Crystal record: Ba3Bi2O5Se (P4/mmm)

Ba3Bi2O5Se was built from Ba3In2O5Se (P4/mmm; itself a constructed crystal) by replacing In by Bi.

Method
Our DFT code relaxed the cell in r2SCAN, with our DFT code's soft PAW datasets, plane waves to 500 eV, Gaussian smearing of 0.02 eV. That geometry also served for G0W0@HSE06 (VASP). A copy was also relaxed with PBEsol (our DFT code).

Computing times, on virtual CPUs of a shared AMD EPYC server
Method | k-points | One run
r2SCAN (our DFT code) | 6×6×2 | 36 s on 1 CPU
r2SCAN (VASP) | 6×6×2 | not given
PBEsol (our DFT code) | 6×6×2 | 22 s on 1 CPU
rMGGAC (VASP) | 6×6×2 | not given
LAK (VASP) | 6×6×2 | not given
B1WC (VASP) | 4×4×1 | not given
HSE06 (VASP) | 4×4×1 | not given
G0W0@HSE06 (VASP) | 4×4×1 | not given
evGW@r2SCAN (VASP) | 4×4×1 | not given
One run is the wall time to compute the 11-atom cell from scratch, at fixed geometry with those k-points, plus any analysis of its bands, orbitals and charges, which differs between methods.

A machine-learned potential finds that this structure, once disturbed, distorts and gains at least 37 meV per atom. The G0W0@HSE06 k-mesh misses a band edge, which was reached by a step of 0.27 eV along the r2SCAN bands. Spin-orbit coupling is left out of the properties listed below, though the crystal holds Bi.

Structure
The crystal is tetragonal (P4/mmm). Its primitive cell in extended XYZ format, in Å:
11
Lattice="4.5474 0 0 0 4.5474 0 0 0 11.4063" pbc="T T T"
O 2.274 2.274 0
O 0 2.274 2.109
O 0 2.274 9.297
O 2.274 0 2.109
O 2.274 0 9.297
Se 2.274 2.274 5.703
Bi 2.274 2.274 2.131
Bi 2.274 2.274 9.276
Ba 0 0 0
Ba 0 0 3.803
Ba 0 0 7.603

Properties
Property | r2SCAN | G0W0@HSE06 | PBEsol
Band gap (eV) | 0.33 | 0.91 | 0.00
Formation energy (eV/atom) | −2.035 | n/a | −1.900
Volume per atom (Å³) | 21.44 | n/a | 20.94
Harmonic-mean electron mass (m_e) | 0.231 | n/a | n/a
Harmonic-mean hole mass (m_e) | 0.18 | n/a | n/a
Highest TO phonon at Γ (cm⁻¹) | 586 | n/a | 543

In r2SCAN the gap is indirect; the valence edge is mainly O p and Bi s. evGW@r2SCAN tends to overestimate gaps. The self-consistent evGW@r2SCAN in the program VASP gives a band gap of 0.73 eV.

Stability
At 0 K, r2SCAN finds it unstable, with imaginary vibration at the zone centre (down to 40i cm⁻¹).